Relaxed surfaces of Hf3Ni4Ge4 (Immm)

Miller indices refer to the conventional cell with roughly a = 3.9 Å, b = 6.5 Å, c = 12.8 Å. A slab's termination, or an adsorbate's site, needn't be the most stable one. Unless it was free, the lattice is the bulk crystal's, which may come from another functional.

A (121) slab (12 Ge, 9 Hf and 12 Ni atoms), relaxed in RPBE:
33
Lattice="7.5628 0 0 -2.6348 9.0268 0 0 0 21.3391" pbc="T T F"
Ge 5.157 1.44 7.525
Ge 1.456 2.563 7.789
Ni 2.034 8.205 7.803
Ge 3.587 6.493 8.034
Ni -0.837 3.14 8.098
Hf 0.928 5.225 8.121
Hf -0.045 0.175 8.39
Ni -1.713 5.868 8.434
Ge -0.244 7.734 8.512
Hf 3.903 3.72 8.602
Ni 3.05 1.045 8.74
Ni 5.491 1.873 10.007
Ge 6.243 4.207 10.178
Ge 2.466 5.366 10.35
Hf 2.018 8.179 10.371
Ni 0.142 6.123 10.557
Hf 1.032 2.896 10.67
Ni -0.712 8.696 10.783
Ge 7.162 0.426 10.989
Hf 4.975 6.64 10.969
Ge 3.384 1.585 11.161
Ni 4.137 3.919 11.332
Ni -0.985 4.748 12.599
Hf 5.724 2.072 12.737
Ge -0.326 7.085 12.827
Hf 2.11 5.617 12.95
Ni 1.143 8.951 12.905
Hf 1.137 0.567 13.218
Ni 2.901 2.652 13.241
Ge 3.405 8.326 13.305
Ge 0.608 3.229 13.55
Ni 4.958 6.614 13.536
Ge 4.47 4.352 13.814

A (121) slab with CO added as an adsorbate (1 C, 12 Ge, 9 Hf, 12 Ni and 1 O atoms), relaxed in RPBE with the first 17 atoms held:
35
Lattice="7.5628 0 0 -2.6348 9.0268 0 0 0 21.3391" pbc="T T F"
Ge 5.157 1.44 6.275
Ge 1.456 2.563 6.539
Ni 2.034 8.205 6.553
Ni -0.837 3.14 6.848
Ge 3.587 6.493 6.784
Hf 0.928 5.225 6.871
Hf -0.045 0.175 7.14
Ni -1.713 5.868 7.184
Ge -0.244 7.734 7.262
Hf 3.903 3.72 7.352
Ni 3.05 1.045 7.49
Ni 5.491 1.873 8.757
Ge 6.243 4.207 8.928
Ge 2.466 5.366 9.1
Hf 2.018 8.179 9.121
Ni 0.142 6.123 9.307
Hf 1.032 2.896 9.42
Ni -0.696 8.711 9.573
Ge 7.162 0.428 9.73
Hf 4.97 6.645 9.729
Ge 3.394 1.593 9.868
Ni 4.106 3.893 10.113
Ni -0.972 4.757 11.339
Hf 5.759 2.105 11.475
Ge -0.291 7.107 11.548
Hf 2.135 5.589 11.712
Ni 3.695 0.072 11.813
Hf 1.017 0.512 12.021
Ge 3.35 8.309 11.983
Ni 2.973 2.555 12.141
Ge 0.633 3.215 12.281
Ni 4.967 6.655 12.282
Ge 4.509 4.388 12.573
C 3.239 1.099 13.357
O 3.276 0.97 14.543

A (121) slab with CO added as an adsorbate (1 C, 12 Ge, 9 Hf, 12 Ni and 1 O atoms), relaxed in RPBE with the first 17 atoms held:
35
Lattice="7.5628 0 0 -2.6348 9.0268 0 0 0 21.3391" pbc="T T F"
Ge 5.157 1.44 6.275
Ge 1.456 2.563 6.539
Ni 2.034 8.205 6.553
Ni -0.837 3.14 6.848
Ge 3.587 6.493 6.784
Hf 0.928 5.225 6.871
Hf -0.045 0.175 7.14
Ni -1.713 5.868 7.184
Ge -0.244 7.734 7.262
Hf 3.903 3.72 7.352
Ni 3.05 1.045 7.49
Ni 5.491 1.873 8.757
Ge 6.243 4.207 8.928
Ge 2.466 5.366 9.1
Hf 2.018 8.179 9.121
Ni 0.142 6.123 9.307
Hf 1.032 2.896 9.42
Ni -0.72 8.68 9.538
Ge 7.165 0.417 9.743
Hf 4.952 6.619 9.833
Ge 3.376 1.574 9.92
Ni 4.135 3.904 10.049
Ni -0.961 4.751 11.326
Hf 5.717 2.087 11.487
Ge -0.325 7.093 11.571
Hf 2.064 5.644 11.691
Ni 1.145 8.965 11.662
Hf 1.135 0.562 11.999
Ni 2.912 2.674 11.996
Ge 3.411 8.299 11.964
Ge 0.61 3.227 12.31
Ge 4.472 4.457 12.454
Ni 5.054 6.756 12.683
C 5.371 6.948 14.436
O -2.004 7.069 15.574
